Relaxed crystal structures

CsTi6O6N3 (P-31m), relaxed in r2SCAN:
{"group": "P-31m", "cell": {"a": 5.151, "c": 9.64}, "sites": [["Cs", "1b", 0, 0, 0.5], ["N", "1a", 0, 0, 0], ["N", "2c", "1/3", "2/3", 0], ["Ti", "6k", 0.3371, 0, 0.128], ["O", "6k", 0.6685, 0, 0.2331]]}

CsTi15O6N12 (P-31m), relaxed in r2SCAN:
{"group": "P-31m", "cell": {"a": 5.178, "c": 16.928}, "sites": [["Cs", "1b", 0, 0, 0.5], ["Ti", "1a", 0, 0, 0], ["Ti", "2c", "1/3", "2/3", 0], ["N", "6k", 0.3332, 0, 0.0715], ["Ti", "6k", 0.6659, 0, 0.1443], ["N", "2e", 0, 0, 0.2172], ["N", "4h", "1/3", "2/3", 0.2173], ["Ti", "6k", 0.3354, 0, 0.2885], ["O", "6k", 0.6679, 0, 0.3478]]}

KTi20O8N16 (P-3m1), relaxed in r2SCAN:
{"group": "P-3m1", "cell": {"a": 5.978, "c": 16.275}, "sites": [["K", "1b", 0, 0, 0.5], ["Ti", "1a", 0, 0, 0], ["Ti", "3e", 0.5, 0, 0], ["N", "6i", 0.1666, 0.8334, 0.0745], ["N", "2d", "2/3", "1/3", 0.0744], ["Ti", "6i", 0.833, 0.167, 0.15], ["Ti", "2d", "1/3", "2/3", 0.1498], ["N", "2c", 0, 0, 0.2257], ["N", "6i", 0.5007, 0.4993, 0.2262], ["Ti", "6i", 0.1676, 0.8324, 0.2999], ["Ti", "2d", "2/3", "1/3", 0.3027], ["O", "6i", 0.8351, 0.1649, 0.3615], ["O", "2d", "1/3", "2/3", 0.3597]]}

CsTi24O6N21 (P-31m), relaxed in r2SCAN:
{"group": "P-31m", "cell": {"a": 5.178, "c": 24.277}, "sites": [["Cs", "1b", 0, 0, 0.5], ["N", "1a", 0, 0, 0], ["N", "2c", "1/3", "2/3", 0], ["Ti", "6k", 0.3314, 0, 0.0507], ["N", "6k", 0.6675, 0, 0.1008], ["Ti", "2e", 0, 0, 0.1524], ["Ti", "4h", "1/3", "2/3", 0.1502], ["N", "6k", 0.3337, 0, 0.2012], ["Ti", "6k", 0.662, 0, 0.2522], ["N", "2e", 0, 0, 0.3024], ["N", "4h", "1/3", "2/3", 0.3029], ["Ti", "6k", 0.3388, 0, 0.3526], ["O", "6k", 0.6688, 0, 0.394]]}

CsTi6O6N3 (P-31m), relaxed in PBEsol:
{"group": "P-31m", "cell": {"a": 5.116, "c": 9.536}, "sites": [["Cs", "1b", 0, 0, 0.5], ["N", "1a", 0, 0, 0], ["N", "2c", "1/3", "2/3", 0], ["Ti", "6k", 0.3365, 0, 0.1283], ["O", "6k", 0.6685, 0, 0.2357]]}

Ti2Bi2N (P-3m1), relaxed in r2SCAN:
{"group": "P-3m1", "cell": {"a": 3.253, "c": 10.886}, "sites": [["N", "1a", 0, 0, 0], ["Ti", "2d", "1/3", "2/3", 0.0925], ["Bi", "2d", "2/3", "1/3", 0.3149]]}

Ti2Pb2N (P-3m1), relaxed in r2SCAN:
{"group": "P-3m1", "cell": {"a": 3.184, "c": 11.179}, "sites": [["N", "1a", 0, 0, 0], ["Ti", "2d", "1/3", "2/3", 0.0934], ["Pb", "2d", "2/3", "1/3", 0.3248]]}

CsTi24O6N21 (Cm), relaxed in r2SCAN:
{"group": "Cm", "cell": {"a": 5.178, "b": 8.967, "c": 24.349, "beta": 94.08}, "sites": [["Cs", "2a", 0.1662, 0, 0.4994], ["N", "2a", 0.0001, 0, 0], ["N", "4b", -0.0001, 0.3334, 0], ["Ti", "2a", 0.6836, 0, 0.0506], ["Ti", "4b", 0.6833, 0.3338, 0.0507], ["N", "2a", 0.3666, 0, 0.1008], ["N", "4b", 0.3669, 0.3334, 0.1008], ["Ti", "2a", 0.0504, 0, 0.1512], ["Ti", "4b", 0.0501, 0.3334, 0.1506], ["N", "2a", 0.7336, 0, 0.2011], ["N", "4b", 0.7334, 0.3333, 0.2011], ["Ti", "2a", 0.4186, 0, 0.252], ["Ti", "4b", 0.4161, 0.3326, 0.2519], ["N", "2a", 0.1002, 0, 0.3025], ["N", "4b", 0.1006, 0.3333, 0.3026], ["Ti", "2a", 0.7811, 0, 0.3523], ["Ti", "4b", 0.785, 0.332, 0.3523], ["O", "2a", 0.4628, 0, 0.3937], ["O", "4b", 0.4648, 0.334, 0.3938], ["Ti", "2a", 0.3161, 0, 0.9493], ["Ti", "4b", 0.3168, 0.3335, 0.9494], ["N", "2a", 0.633, 0, 0.8992], ["N", "4b", 0.6332, 0.3335, 0.8992], ["Ti", "2a", 0.9494, 0, 0.849], ["Ti", "4b", 0.95, 0.3332, 0.8493], ["N", "2a", 0.2666, 0, 0.7987], ["N", "4b", 0.2665, 0.3333, 0.799], ["Ti", "2a", 0.5849, 0, 0.7481], ["Ti", "4b", 0.5821, 0.3318, 0.7481], ["N", "2a", 0.8976, 0, 0.6975], ["N", "4b", 0.9004, 0.3324, 0.6974], ["Ti", "2a", 0.2175, 0, 0.6503], ["Ti", "4b", 0.2155, 0.3331, 0.6464], ["O", "2a", 0.5364, 0, 0.6063], ["O", "4b", 0.5355, 0.3332, 0.6063]]}

CsTi24O6N21 (C2/m), relaxed in r2SCAN:
{"group": "C2/m", "cell": {"a": 5.187, "b": 8.996, "c": 24.381, "beta": 88.61}, "sites": [["Cs", "2c", 0, 0, 0.5], ["N", "2a", 0, 0, 0], ["O", "4g", 0, 0.3334, 0], ["Ti", "4i", 0.3049, 0, 0.0534], ["Ti", "8j", 0.3379, 0.3443, 0.0534], ["N", "4i", 0.6518, 0, 0.1006], ["N", "8j", 0.6572, 0.3318, 0.1005], ["Ti", "4i", -0.0168, 0, 0.1537], ["Ti", "8j", -0.0165, 0.3331, 0.1503], ["N", "4i", 0.3128, 0, 0.2015], ["N", "8j", 0.3104, 0.332, 0.2012], ["Ti", "4i", 0.6391, 0, 0.2504], ["Ti", "8j", 0.639, 0.3314, 0.2514], ["N", "4i", -0.0359, 0, 0.3017], ["N", "8j", -0.0321, 0.3339, 0.3021], ["Ti", "4i", 0.3062, 0, 0.3523], ["Ti", "8j", 0.2873, 0.3375, 0.3546], ["N", "4i", 0.6245, 0, 0.3932], ["O", "8j", 0.6218, 0.3338, 0.3921]]}
